Relaxed structures from a DFT study of an O vacancy near the interface of amorphous Al2O3 on amorphous InGaZnO4

They can include metastable forms and reference structures, such as a clean host or a free molecule. Learned potentials proposed many of the starting structures, and made any amorphous part.

A reaction's end (Al52Ga20H2In20O157Zn20, charge +2), relaxed in r2SCAN:
271
Lattice="11 0 0 0 11 0 0 0 25.6374" pbc="T T T"
O 7.573 9.484 0.222
O 0.266 9.912 0.243
Ga 8.285 3.757 0.321
In 2.564 3.948 0.512
O 5.675 7.178 0.626
Zn 6.958 0.258 0.704
Zn 3.541 0.535 0.683
Ga 5.683 5.301 1.078
O 8.954 5.338 1.089
In 3.559 7.51 1.099
O 1.378 7.718 1.146
In 9.404 9.084 1.062
O 5.859 3.236 1.176
In 10.939 6.14 1.172
O 3.83 5.381 1.337
O 9.074 2.668 1.615
Zn 10.979 2.894 1.65
O 3.32 9.823 1.619
O 0.395 0.968 1.748
O 3.085 2.194 1.653
Zn 1.443 9.639 1.855
O 0.921 4.478 2.185
O 5.813 0.288 2.363
O 9.628 7.546 2.546
O 8.766 10.611 2.457
Ga 5.771 2.121 2.569
O 6.382 5.574 2.863
Zn 8.432 5.819 2.947
Ga 10.341 0.308 3.086
O 4.278 7.708 3.103
Ga 2.835 2.025 3.449
Zn 8.831 2.89 3.512
O 0.371 9.734 3.508
In 4.244 9.889 3.513
O 1.019 6.718 3.736
O 7.132 2.106 3.83
O 4.583 2.701 3.891
Zn 4.967 4.71 3.961
Ga 1.316 4.878 3.984
Ga 10.704 7.988 3.994
In 7.349 10.922 4.128
O 2.9 0.382 4.231
O 9.344 4.564 4.257
Zn 2.842 7.13 4.271
In 6.016 7.332 4.297
O 1.616 3.015 4.353
O 10.077 1.471 4.489
O 5.991 9.4 4.497
O 3.189 5.203 4.578
O 7.914 6.912 5.001
O 2.917 8.839 5.144
Zn 1.558 10.198 5.051
Ga 5.756 2.444 5.475
O 6.17 4.263 5.524
O 8.733 10.05 5.473
Zn 0.127 2.929 5.643
O 10.636 8.138 5.804
O 0.838 4.897 5.929
O 6.634 0.925 5.968
In 8.263 5.006 5.956
O 5.064 6.836 6.145
In 2.8 4.065 6.385
In 9.729 0.541 6.471
O 4.18 2.362 6.574
In 8.627 8.239 6.584
Zn 0.262 6.529 6.741
O 0.761 10.741 6.74
In 3.851 8.289 6.928
Zn 2.8 0.931 7.024
O 9.742 2.629 7.036
O 1.526 2.502 7.15
O 4.17 10.396 7.312
Zn 5.646 5.386 7.359
O 9.367 6.324 7.396
O 1.707 7.665 7.642
In 6.351 10.839 7.682
O 7.422 4.427 7.796
O 7.042 8.839 7.845
Ga 0.762 9.273 7.888
O 3.999 4.521 8.065
O 8.441 0.419 8.169
In 8.099 2.561 8.498
Ga 4.421 2.711 8.521
O 6.083 1.872 8.652
In 0.256 3.083 8.722
O 10.111 9.07 8.74
Zn 8.5 5.554 9.022
O 4.171 8.299 9.028
O 3.331 1.192 9.074
Ga 3.838 10.204 9.209
O 5.958 6.094 9.295
O 1.927 9.807 9.296
O 9.472 3.87 9.617
Zn 2.259 7.614 9.595
O 10.894 1.246 9.667
In 6.283 8.132 9.653
O 5.628 10.389 9.9
Zn 1.628 0.598 9.975
O 1.687 3.899 10
In 9.362 10.933 10.023
Ga 9.977 7.92 10.246
Ga 4.697 5.261 10.311
O 8.326 7.035 10.317
O 4.574 3.397 10.384
O 0.516 6.986 10.487
Zn 6.11 1.392 10.567
O 8.072 1.556 10.59
O 3.2 6.365 10.789
Ga 2.902 3.002 11.143
O 9.662 9.391 11.402
O 2.274 1.357 11.63
In 9.306 2.896 11.583
In 1.224 5.309 11.591
O 3.337 9.295 11.594
O 5.869 8.402 11.923
Zn 7.537 6.194 12.003
Ga 4.215 7.429 11.998
Zn 5.022 10.28 12.033
O 5.414 5.857 12.075
O 5.272 1.167 12.245
O 0.041 3.63 12.309
O 8.117 4.422 12.428
O 10.2 0.996 12.628
O 2.826 4.162 12.559
Ga 1.009 1.292 12.906
Ga 2.154 9.136 12.989
Ga 9.702 9.046 13.228
O 8.276 7.786 13.327
Zn 4.438 4.65 13.392
O 0.472 8.344 13.417
O 3.227 7.638 13.547
O 0.616 5.635 13.642
Ga 6.623 8.436 13.733
Ga 6.007 1.763 13.787
O 1.65 10.724 13.806
O 7.824 2.01 14.023
O 5.896 3.609 14.044
O 6.017 10.139 14.002
Al 7.737 3.924 14.084
Al 0.11 4.003 14.091
O 0.852 2.355 14.38
Al 0.654 7.031 14.631
In 9.642 1.197 14.662
O 9.461 3.755 14.837
O 9.487 10.044 14.812
O 7.431 5.525 14.999
O 4.12 5.714 15.247
O 5.717 7.628 15.239
Al 3.686 7.566 15.339
O 3.474 9.513 15.266
O 5.085 1.269 15.367
Al 4.98 10.491 15.367
Al 1.974 10.456 15.544
O 10.232 7.237 15.633
O 2.009 6.857 15.714
O 3.067 3.397 15.8
Al 5.802 5.686 15.807
O 0.691 4.256 15.999
Al 2.478 5.081 16.032
Al 8.64 6.481 15.972
Al 1.443 2.513 16.1
O 2.251 0.963 16.319
Al 9.903 8.944 16.258
O 0.635 9.582 16.318
H 8.029 0.143 16.435
Al 4.576 2.709 16.397
O 8.202 8.223 16.369
O 10.527 1.859 16.536
Al 9.826 3.58 16.662
O 5.713 4.079 16.738
H 7.36 10.938 16.73
Al 6.541 8.218 16.937
O 5.567 9.758 16.857
O 8.909 5.123 17.131
O 8.002 2.768 17.223
O 3.957 7.658 17.305
O 6.627 6.363 17.353
Al 7.25 4.357 17.582
O 2.517 5.217 17.812
O 2.825 10.186 17.828
O 4.287 1.933 17.955
O 1.55 2.588 18.045
Al 4.245 9.265 17.953
Al 7.835 1.341 18.141
Al 1.102 9.591 18.056
Al 2.649 1.038 18.183
Al 2.741 6.861 18.355
O 10.158 9.105 18.361
O 10.294 3.502 18.48
Al 10.903 1.791 18.633
Al 1.179 4.308 18.648
O 1.375 7.944 18.558
O 6.45 0.514 18.696
O 6.739 8.485 18.719
O 0.861 0.199 18.797
O 9.325 0.81 18.799
O 0.114 5.73 18.835
Al 7.203 6.769 19.146
Al 9.451 5.04 19.209
Al 10.708 7.414 19.231
O 7.482 4.728 19.301
O 8.95 6.839 19.287
Al 5.064 1.505 19.533
Al 9.491 10.243 19.628
O 4.573 9.308 19.708
O 3.315 0.893 19.945
Al 6.375 9.917 19.87
O 3.462 6.723 19.964
O 1.871 4.239 20.343
O 5.957 6.364 20.347
O 0.453 1.911 20.423
O 6.027 2.776 20.444
O 8.012 10.155 20.512
Al 0.986 0.192 20.705
Al 6.155 4.604 20.802
Al 4.859 7.725 20.809
O 2.062 9.741 20.828
O 5.559 0.334 20.912
O 9.771 4.712 20.93
O 0.111 7.469 20.96
O 10.473 10.314 21.04
Al 3.745 10.44 21
Al 2.949 5.459 21.079
Al 1.283 2.991 21.485
O 6.24 8.749 21.475
O 4.378 4.537 21.621
Al 0.049 5.788 21.814
Al 1.658 8.17 21.773
Al 6.605 1.642 21.857
O 3.612 8.269 22.024
O 1.818 6.282 22.156
Al 7.61 9.611 22.167
O 8.274 2.331 22.254
O 7.195 4.847 22.297
Al 8.884 4.2 22.399
O 0.997 0.469 22.509
O 2.675 2.463 22.513
O 0.415 3.975 22.635
O 3.855 10.934 22.787
Al 4.133 3.365 22.936
Al 10.616 10.235 22.864
O 6.98 0.092 23.017
O 9.082 9.078 22.995
O 5.603 2.396 23.132
O 9.774 5.949 23.075
Al 2.452 0.859 23.319
O 0.772 8.853 23.27
O 5.025 6.443 23.518
Al 6.576 5.762 23.703
Al 4.138 7.907 23.655
Al 9.274 7.46 23.778
Al 5.342 10.83 23.771
Al 8.723 1.737 23.887
O 10.009 0.533 24.176
O 9.313 3.551 24.209
O 7.571 7.173 24.19
Al 0.102 3.935 24.342
O 5.354 9.121 24.257
O 4.055 3.481 24.698
O 2.822 8.036 24.78
O 2.133 0.528 24.973
Al 5.714 2.651 25.031
Al 1.039 8.392 25.021
O 6.681 4.61 25.087
O 5.197 0.818 25.249
O 7.506 1.956 25.182
O 0.994 5.154 25.216
O 10.266 7.66 25.234
Al 6.556 8.228 25.211
O 0.579 2.576 25.353
Al 0.433 0.743 25.518

A reaction's end (Al52Ga20H2In20O157Zn20, charge +2), relaxed in HSE06:
271
Lattice="11 0 0 0 11 0 0 0 25.6374" pbc="T T T"
O 0.25 9.903 0.22
Ga 8.275 3.707 0.324
O 7.564 9.461 0.262
O 5.549 7.147 0.371
In 2.562 3.932 0.465
Zn 6.897 0.231 0.673
Zn 3.56 0.539 0.666
Ga 5.66 5.312 1.013
O 8.899 5.316 1.036
In 3.516 7.494 1.085
O 1.358 7.705 1.113
In 9.406 9.075 1.074
O 5.947 3.269 1.159
In 10.909 6.118 1.153
O 3.812 5.371 1.279
O 3.095 2.218 1.618
O 9.1 2.66 1.622
Zn 0.001 2.872 1.634
O 3.325 9.803 1.572
O 0.411 0.943 1.725
Zn 1.448 9.656 1.822
O 0.887 4.483 2.183
O 5.789 0.315 2.316
O 9.643 7.509 2.519
O 8.794 10.574 2.481
Ga 5.812 2.135 2.551
O 6.348 5.64 2.795
Zn 8.396 5.793 2.906
Ga 10.363 0.296 3.078
O 4.296 7.706 3.052
Ga 2.857 2.031 3.418
Zn 8.85 2.865 3.525
O 0.387 9.716 3.482
In 4.257 9.891 3.453
O 1.064 6.725 3.712
O 7.155 2.063 3.814
O 4.605 2.696 3.856
Zn 4.992 4.707 3.944
Ga 1.348 4.882 3.96
Ga 10.73 7.966 3.958
O 2.897 0.359 4.119
In 7.369 10.92 4.139
O 9.265 4.575 4.241
O 1.648 3.015 4.338
Zn 2.88 7.129 4.264
In 6 7.352 4.307
O 6.008 9.408 4.399
O 10.111 1.46 4.478
O 3.21 5.197 4.558
O 7.873 6.934 5.025
Zn 1.595 10.188 5.017
O 2.969 8.845 5.12
Ga 5.721 2.427 5.478
O 6.165 4.238 5.497
O 8.727 10.068 5.505
Zn 0.143 2.941 5.653
O 10.614 8.117 5.754
O 6.582 0.899 5.948
O 0.848 4.9 5.878
In 8.221 5.033 5.942
O 5.055 6.855 6.145
In 2.794 4.041 6.353
In 9.756 0.539 6.471
O 4.152 2.332 6.563
In 8.636 8.243 6.587
Zn 0.263 6.529 6.708
O 0.794 10.732 6.711
In 3.842 8.302 6.93
O 9.749 2.595 7.036
Zn 2.761 0.939 7.089
O 1.506 2.522 7.159
O 4.167 10.399 7.317
Zn 5.617 5.399 7.395
O 9.372 6.319 7.37
O 1.718 7.681 7.609
In 6.348 10.845 7.682
O 7.419 4.435 7.777
O 7.055 8.851 7.861
Ga 0.788 9.287 7.883
O 3.976 4.494 8.003
O 8.428 0.431 8.144
In 8.096 2.563 8.485
Ga 4.41 2.717 8.525
O 6.084 1.885 8.648
O 10.117 9.056 8.672
In 0.253 3.019 8.768
Zn 8.552 5.514 9.002
O 4.176 8.313 9.019
O 3.316 1.191 9.106
Ga 3.848 10.214 9.201
O 5.905 6.083 9.326
O 1.942 9.79 9.3
O 10.921 1.151 9.628
O 9.456 3.803 9.617
Zn 2.259 7.609 9.582
In 6.265 8.113 9.64
O 5.622 10.403 9.894
O 1.682 3.852 10.009
In 9.348 10.908 9.962
Zn 1.636 0.532 10.092
Ga 9.981 7.893 10.167
O 8.335 7.014 10.269
O 4.548 3.403 10.367
Ga 4.696 5.259 10.412
O 0.503 6.942 10.424
Zn 6.134 1.375 10.568
O 8.1 1.509 10.602
O 3.2 6.401 10.806
Ga 2.893 2.962 11.16
O 9.696 9.37 11.324
In 1.238 5.3 11.566
O 2.22 1.351 11.715
In 9.265 2.855 11.658
O 3.324 9.327 11.66
O 5.859 8.415 11.9
Zn 7.552 6.194 11.988
Ga 4.201 7.466 12.016
O 5.4 5.885 12.116
Zn 5.02 10.304 12.052
O 5.288 1.198 12.256
O 10.972 3.717 12.262
O 8.071 4.412 12.421
O 2.874 4.195 12.497
O 10.209 1.083 12.815
Ga 1.026 1.262 13.082
Ga 9.728 8.946 13.119
Ga 2.185 9.156 13.088
O 8.245 7.758 13.248
O 0.51 8.297 13.376
Zn 4.409 4.692 13.454
O 3.27 7.657 13.597
O 0.743 5.603 13.654
Ga 6.616 8.432 13.717
Ga 5.983 1.837 13.799
O 7.808 2.071 13.975
Al 0.119 4.006 14.03
O 6.003 10.129 13.993
O 1.649 10.697 13.956
O 5.885 3.665 14.106
Al 7.755 3.958 14.101
O 1.055 2.529 14.366
Al 0.697 7.002 14.617
O 9.494 9.942 14.645
In 9.445 1.082 14.796
O 9.503 3.843 14.815
O 7.437 5.532 15.036
O 4.143 5.733 15.311
O 5.743 7.672 15.272
O 3.494 9.505 15.321
O 5.093 1.279 15.38
Al 3.709 7.564 15.388
Al 4.987 10.499 15.358
O 10.216 7.219 15.533
O 2.021 6.876 15.742
Al 1.989 10.424 15.723
O 3.095 3.44 15.899
Al 5.82 5.643 15.858
Al 8.651 6.474 16
Al 1.455 2.547 16.127
O 0.711 4.296 16.145
Al 2.479 5.112 16.119
Al 9.886 8.929 16.069
H 8.276 0.269 16.332
O 2.259 0.994 16.36
O 8.236 8.227 16.402
O 0.546 9.585 16.399
O 10.578 1.894 16.473
Al 4.58 2.699 16.453
Al 9.896 3.63 16.636
O 5.745 4.046 16.803
Al 6.55 8.228 16.941
O 5.56 9.823 16.904
O 8.139 2.83 17.085
O 8.958 5.162 17.164
O 6.653 6.363 17.356
O 3.99 7.649 17.358
Al 7.324 4.312 17.573
H 6.152 0.1 17.686
Al 8.114 1.217 17.668
O 2.746 10.144 17.767
O 2.554 5.253 17.898
O 4.279 1.865 17.985
Al 4.203 9.27 17.966
O 1.563 2.59 18.106
Al 2.617 1.02 18.226
Al 1.026 9.55 18.161
O 6.574 0.659 18.379
O 10.318 3.514 18.491
Al 2.822 6.87 18.487
Al 1.17 4.327 18.639
O 1.423 7.91 18.644
O 10.234 9.089 18.591
Al 10.918 1.819 18.685
O 6.713 8.457 18.719
O 0.877 0.222 18.837
O 9.354 0.837 18.816
O 0.117 5.738 18.903
Al 7.208 6.748 19.125
Al 9.462 5.033 19.226
O 7.509 4.674 19.291
O 8.939 6.816 19.321
Al 10.695 7.414 19.299
Al 5.064 1.484 19.549
O 4.56 9.391 19.68
Al 9.474 10.284 19.669
O 3.346 0.804 19.983
Al 6.329 9.717 19.987
O 3.543 6.702 20.108
O 5.985 2.787 20.437
O 1.866 4.239 20.36
O 6.03 6.313 20.367
O 0.436 1.922 20.474
O 7.996 10.022 20.482
Al 0.924 0.206 20.737
O 5.8 0.353 20.763
Al 6.206 4.563 20.757
O 1.902 9.688 20.772
O 9.768 4.698 20.957
O 0.048 7.447 21.035
Al 3.602 10.241 20.991
Al 2.936 5.416 21.126
O 10.375 10.43 21.128
Al 4.949 7.454 21.223
Al 1.282 3.006 21.494
O 6.237 8.722 21.55
O 4.38 4.515 21.666
Al 6.672 1.644 21.77
Al 0.037 5.766 21.835
Al 1.584 8.152 21.779
O 3.563 8.47 22.007
O 8.286 2.361 22.235
O 1.821 6.301 22.172
Al 7.653 9.612 22.174
O 7.175 4.832 22.292
Al 8.869 4.215 22.417
O 1.025 0.421 22.533
O 2.66 2.444 22.506
O 0.449 4.003 22.651
O 3.899 10.972 22.7
Al 4.151 3.277 22.891
Al 10.608 10.242 22.903
O 7.062 0.113 22.997
O 5.073 6.724 23.029
O 9.085 9.069 23.038
O 5.595 2.265 23.093
O 9.75 5.923 23.102
Al 2.481 0.84 23.297
O 0.748 8.843 23.286
Al 6.502 5.825 23.605
Al 4.114 8.111 23.643
Al 5.386 10.977 23.69
Al 9.255 7.442 23.783
Al 8.715 1.733 23.853
O 7.522 7.198 24.138
O 10.01 0.549 24.176
O 9.318 3.537 24.204
O 5.365 9.249 24.242
Al 0.093 3.925 24.341
O 4.069 3.472 24.645
O 2.814 8.033 24.762
O 2.156 0.513 24.952
Al 5.732 2.695 25.003
O 6.546 4.652 24.976
Al 1.014 8.38 25.019
O 5.214 0.861 25.233
O 7.51 1.998 25.154
O 0.982 5.137 25.223
O 10.235 7.646 25.243
Al 6.542 8.282 25.159
O 0.606 2.568 25.337
Al 0.45 0.737 25.495

A reaction's end (Al52Ga20H2In20O157Zn20, charge +2), relaxed in HSE06:
271
Lattice="11 0 0 0 11 0 0 0 25.6374" pbc="T T T"
O 0.217 9.895 0.213
Ga 8.282 3.69 0.299
O 7.546 9.46 0.263
O 5.532 7.161 0.359
In 2.539 3.945 0.476
Zn 3.514 0.549 0.648
Zn 6.85 0.218 0.667
Ga 5.643 5.323 0.996
O 8.888 5.305 1.016
In 10.893 6.114 1.122
In 3.503 7.51 1.073
O 1.345 7.704 1.093
In 9.387 9.068 1.065
O 5.904 3.276 1.161
O 3.796 5.386 1.278
O 3.061 2.217 1.625
O 9.085 2.657 1.625
Zn 10.991 2.866 1.634
O 3.3 9.824 1.583
O 0.379 0.93 1.723
Zn 1.421 9.66 1.807
O 0.876 4.487 2.173
O 5.782 0.314 2.336
Ga 5.797 2.138 2.546
O 9.636 7.499 2.503
O 8.778 10.555 2.498
O 6.338 5.653 2.779
Zn 8.386 5.783 2.882
O 4.284 7.725 3.045
Ga 10.344 0.287 3.085
Ga 2.848 2.032 3.427
Zn 8.845 2.865 3.525
O 0.38 9.712 3.483
In 4.234 9.905 3.463
O 1.062 6.727 3.706
O 7.138 2.079 3.816
O 4.596 2.704 3.855
Zn 4.989 4.712 3.925
Ga 10.721 7.959 3.942
Ga 1.34 4.888 3.954
In 7.353 10.925 4.138
O 2.886 0.375 4.17
O 9.265 4.581 4.229
O 1.633 3.026 4.33
Zn 2.875 7.135 4.257
In 5.989 7.363 4.29
O 5.983 9.42 4.423
O 10.1 1.457 4.484
O 3.209 5.202 4.549
O 7.861 6.94 5.006
Zn 1.566 10.177 5.034
O 2.95 8.843 5.128
Ga 5.75 2.447 5.462
O 6.173 4.264 5.483
O 8.708 10.079 5.514
Zn 0.156 2.938 5.651
O 10.598 8.118 5.738
O 0.857 4.915 5.89
In 8.229 5.046 5.931
O 6.621 0.93 5.964
O 5.051 6.866 6.136
In 2.812 4.067 6.353
In 9.749 0.542 6.481
O 4.187 2.366 6.556
In 8.617 8.243 6.555
Zn 0.265 6.553 6.71
O 0.771 10.727 6.729
In 3.845 8.315 6.928
Zn 2.818 0.958 7.045
O 9.773 2.607 7.042
O 1.539 2.529 7.15
O 4.196 10.411 7.3
Zn 5.634 5.415 7.376
O 9.363 6.344 7.362
O 1.703 7.704 7.641
In 6.387 10.857 7.685
O 7.433 4.444 7.771
O 7.072 8.86 7.863
Ga 0.792 9.315 7.938
O 3.997 4.516 8.008
O 8.46 0.443 8.178
In 8.119 2.58 8.487
Ga 4.441 2.738 8.521
O 6.107 1.9 8.661
In 0.279 3.059 8.742
O 10.152 9.105 8.789
Zn 8.54 5.563 8.999
O 4.187 8.326 9.013
O 3.351 1.215 9.073
Ga 3.874 10.235 9.181
O 5.952 6.11 9.314
O 1.978 9.833 9.316
O 9.484 3.855 9.6
Zn 2.282 7.626 9.605
O 10.941 1.219 9.662
In 6.28 8.142 9.65
O 5.642 10.405 9.89
Zn 1.675 0.601 10.044
O 1.676 3.907 10.02
In 9.394 10.941 10.022
O 8.365 7.029 10.32
Ga 9.999 7.939 10.279
O 4.563 3.435 10.37
Ga 4.738 5.287 10.393
O 0.538 7.001 10.509
Zn 6.163 1.38 10.573
O 8.125 1.556 10.602
O 3.235 6.4 10.805
Ga 2.905 3.031 11.151
O 9.682 9.413 11.43
In 9.326 2.915 11.594
In 1.239 5.334 11.614
O 2.292 1.391 11.68
O 3.335 9.303 11.678
O 5.877 8.416 11.916
Zn 7.585 6.204 12.026
Ga 4.218 7.461 12.031
O 5.433 5.883 12.117
Zn 5.018 10.297 12.062
O 5.323 1.178 12.255
O 0.023 3.702 12.309
O 8.119 4.412 12.441
O 2.856 4.211 12.541
O 10.255 1.049 12.699
Ga 1.069 1.276 13
Ga 2.185 9.132 13.097
O 8.274 7.802 13.324
Ga 9.718 9.039 13.252
Zn 4.44 4.68 13.44
O 0.486 8.342 13.471
O 3.252 7.616 13.594
O 0.664 5.64 13.682
Ga 6.619 8.437 13.74
Ga 6.005 1.786 13.815
O 1.669 10.72 13.903
O 6.003 10.132 14.01
O 7.822 2.015 14.057
O 5.908 3.626 14.063
Al 7.754 3.922 14.101
Al 0.13 4.015 14.089
O 0.955 2.438 14.386
In 9.623 1.197 14.689
Al 0.666 7.022 14.683
O 9.492 3.749 14.839
O 9.495 10.042 14.827
O 7.449 5.513 15.02
O 4.139 5.71 15.301
O 5.735 7.622 15.252
O 3.485 9.494 15.282
O 5.08 1.269 15.384
Al 3.707 7.551 15.386
Al 4.981 10.489 15.379
O 10.222 7.218 15.658
Al 2 10.432 15.659
Al 5.825 5.657 15.835
O 2.026 6.853 15.755
O 3.083 3.417 15.87
Al 8.624 6.473 16.029
Al 1.464 2.527 16.127
O 0.698 4.265 16.082
Al 2.494 5.097 16.107
Al 9.909 8.929 16.257
O 2.266 0.978 16.352
O 8.209 8.227 16.392
O 0.628 9.553 16.369
H 8 0.105 16.464
O 10.556 1.856 16.513
Al 4.572 2.687 16.454
Al 9.88 3.584 16.66
O 5.728 4.053 16.767
H 7.33 10.898 16.757
Al 6.536 8.215 16.943
O 5.572 9.758 16.86
O 8.915 5.085 17.14
O 8.01 2.712 17.21
O 6.665 6.353 17.349
O 3.992 7.648 17.355
Al 7.28 4.291 17.583
O 2.804 10.15 17.783
O 2.547 5.232 17.887
O 4.276 1.899 18.002
Al 4.26 9.272 17.979
Al 7.825 1.301 18.142
O 1.55 2.579 18.079
Al 1.101 9.541 18.115
Al 2.639 1.012 18.217
O 10.187 9.058 18.411
O 10.283 3.471 18.487
Al 2.824 6.859 18.468
Al 10.898 1.772 18.624
O 1.409 7.894 18.616
O 6.441 0.499 18.719
Al 1.182 4.3 18.654
O 6.734 8.47 18.719
O 0.862 0.188 18.795
O 9.328 0.765 18.767
O 0.099 5.695 18.846
Al 7.202 6.77 19.129
Al 9.441 5.005 19.216
Al 10.705 7.374 19.238
O 7.496 4.659 19.296
O 8.943 6.801 19.274
Al 5.047 1.428 19.574
Al 9.477 10.213 19.622
O 4.577 9.377 19.697
Al 6.341 9.872 19.896
O 3.312 0.809 19.98
O 3.526 6.7 20.093
O 0.424 1.895 20.425
O 5.995 2.763 20.435
O 1.853 4.232 20.364
O 6.014 6.31 20.351
O 8 10.119 20.491
Al 0.945 0.182 20.697
Al 6.187 4.558 20.759
O 1.944 9.69 20.758
O 9.756 4.693 20.942
O 5.634 0.334 20.975
O 0.063 7.431 20.974
Al 3.656 10.268 21.019
O 10.422 10.329 21.05
Al 2.935 5.418 21.127
Al 4.964 7.514 21.172
Al 1.247 2.98 21.478
O 6.262 8.747 21.505
O 4.368 4.494 21.663
Al 1.595 8.155 21.748
Al 6.625 1.657 21.799
Al 0.03 5.763 21.821
O 3.572 8.471 21.995
O 8.257 2.357 22.217
O 1.809 6.298 22.166
Al 7.628 9.639 22.159
O 7.166 4.829 22.283
Al 8.858 4.203 22.41
O 0.973 0.429 22.498
O 2.623 2.435 22.506
O 0.413 3.982 22.634
O 3.827 10.952 22.769
Al 4.11 3.27 22.901
Al 10.591 10.221 22.857
O 5.075 6.734 23.008
O 9.069 9.067 22.999
O 7.101 0.147 23.056
O 5.559 2.267 23.119
O 9.741 5.93 23.076
Al 2.416 0.834 23.302
O 0.738 8.834 23.257
Al 6.488 5.827 23.592
Al 4.117 8.116 23.627
Al 5.363 0 23.678
Al 8.636 1.663 23.826
Al 9.24 7.445 23.76
O 7.517 7.192 24.137
O 9.974 0.524 24.152
O 9.286 3.527 24.187
O 5.373 9.26 24.215
Al 0.063 3.902 24.327
O 4.027 3.47 24.653
O 2.811 8.052 24.749
O 2.094 0.508 24.955
Al 5.701 2.706 25.016
O 6.509 4.654 24.966
Al 1.002 8.382 24.997
Al 6.533 8.285 25.14
O 5.186 0.861 25.244
O 7.481 2.004 25.162
O 0.96 5.117 25.203
O 10.223 7.644 25.221
O 0.554 2.554 25.336
Al 0.391 0.728 25.488
